Relaxed structures from a DFT study of the aqueous equilibrium [Pd(H2O)4]²⁺ + C2H3O2⁻ ⇌ [Pd(C2H3O2)(H2O)3]⁺ + H2O; ligand, in any protonation state: acetate

They can include metastable forms and fragments. Learned potentials proposed many of the starting structures.

A dissolved species (2 C, 9 H, 5 O and 1 Pd atoms, charge +1, singlet), relaxed in B3LYP-D4 in a continuum of water:
17
pbc="F F F"
Pd -0.199 0.71 -0.907
O 0.279 -0.01 0.887
C 0.185 -1.242 1.273
C 0.573 -1.486 2.707
O -0.22 -2.174 0.547
H 1.393 -0.823 3.012
H 0.848 -2.538 2.853
H -0.302 -1.259 3.339
O -0.688 1.634 -2.695
O 0.371 2.552 -0.174
O -0.775 -1.084 -1.663
H 0.077 2.063 -3.122
H 0.641 2.501 0.762
H -0.59 -1.704 -0.867
H -1.05 1.018 -3.357
H -0.189 -1.364 -2.389
H -0.353 3.204 -0.205

A dissolved species (2 C, 9 H, 5 O and 1 Pd atoms, charge +1, singlet), relaxed in B3LYP-D4 in a continuum of water:
17
pbc="F F F"
Pd 1.118 0.114 -0.311
O -0.575 -0.103 0.717
C -1.775 -0.077 0.234
C -2.876 -0.227 1.251
O -2.041 0.084 -0.975
H -3.189 0.785 1.561
H -2.531 -0.771 2.139
H -3.74 -0.73 0.797
O 0.2 0.372 -2.105
O 2.078 -0.151 1.495
O 2.941 0.388 -1.258
H -0.786 0.304 -1.834
H 0.345 1.274 -2.443
H 2.737 -0.869 1.477
H 1.447 -0.389 2.2
H 3.694 -0.013 -0.789
H 2.953 0.008 -2.155

A dissolved species (2 C, 9 H, 5 O and 1 Pd atoms, charge +1, singlet), relaxed in B3LYP-D4 in a continuum of water:
17
pbc="F F F"
Pd -0.604 0.609 0.792
O 0.738 -0.034 -0.532
C 0.667 -1.117 -1.238
C 1.809 -1.319 -2.199
O -0.273 -1.935 -1.172
H 2.746 -0.918 -1.789
H 1.915 -2.384 -2.445
H 1.576 -0.766 -3.124
O -1.955 1.398 2.15
O 0.669 2.2 1.109
O -1.875 -0.952 0.52
H -1.378 -1.493 -0.194
H -2.154 0.778 2.876
H -1.64 2.215 2.579
H 1.022 2.219 2.018
H 1.448 2.152 0.525
H -2.713 -0.654 0.124

A dissolved species (2 C, 9 H, 5 O and 1 Pd atoms, charge +1, singlet), relaxed in B3LYP-D4 in a continuum of water:
17
pbc="F F F"
Pd 0.093 0.142 1.148
O 0.548 -0.046 -0.783
C -0.231 -0.486 -1.718
C 0.399 -0.566 -3.084
O -1.409 -0.854 -1.533
H -0.367 -0.443 -3.861
H 1.196 0.179 -3.201
H 0.844 -1.57 -3.191
O -1.788 -0.595 0.951
O -0.197 0.391 3.185
O 2.04 0.784 1.38
H -1.839 -0.744 -0.061
H -2.454 0.08 1.178
H -0.496 1.293 3.403
H -0.885 -0.202 3.537
H 2.149 1.45 2.083
H 2.396 1.189 0.567

A dissolved species with 12 outer waters (2 C, 33 H, 17 O and 1 Pd atoms, charge +1, singlet), relaxed in B3LYP-D4 in a continuum of water:
53
pbc="F F F"
Pd 0.639 -0.743 -1.085
O 0.552 -0.765 -3.113
C -0.503 -0.884 -3.847
C -0.275 -0.715 -5.327
O -1.644 -1.116 -3.39
H -1.198 -0.908 -5.887
H 0.071 0.312 -5.52
H 0.521 -1.399 -5.659
O -1.313 -1.242 -0.832
O 0.841 -0.637 0.943
O 2.612 -0.197 -1.179
H -1.655 -1.244 -1.776
H -1.75 -0.456 -0.362
H 0.595 0.316 1.186
H 0.19 -1.219 1.438
H 2.69 0.691 -0.695
H 2.922 -0.057 -2.115
O -3.795 0.632 -3.675
H -3.059 -0.018 -3.647
H -4.545 0.145 -4.05
O 0.096 1.827 1.36
H -0.119 1.873 2.326
H -0.774 1.69 0.919
O -0.729 1.664 3.971
H -1.449 1.032 3.734
H -0.109 1.146 4.506
O 2.675 2.06 0.156
H 3.272 1.89 0.927
H 1.776 2.105 0.546
O 4.309 1.376 2.257
H 3.904 0.498 2.455
H 4.179 1.903 3.061
O -2.31 0.843 0.388
H -2.634 0.557 1.273
H -3.082 1.194 -0.126
O -0.743 -2.042 2.524
H -0.962 -2.958 2.295
H -0.111 -2.084 3.292
O 3.043 -1.066 2.561
H 3.604 -1.796 2.254
H 2.352 -0.958 1.867
O -4.341 1.69 -1.197
H -4.156 1.323 -2.098
H -4.377 2.651 -1.318
O -2.609 -0.1 2.957
H -2.042 -0.903 2.846
H -3.404 -0.393 3.427
O 1.126 -1.808 4.447
H 1.395 -2.585 4.96
H 1.899 -1.594 3.873
O 3.106 -0.062 -3.809
H 2.153 -0.296 -3.852
H 3.168 0.828 -4.188
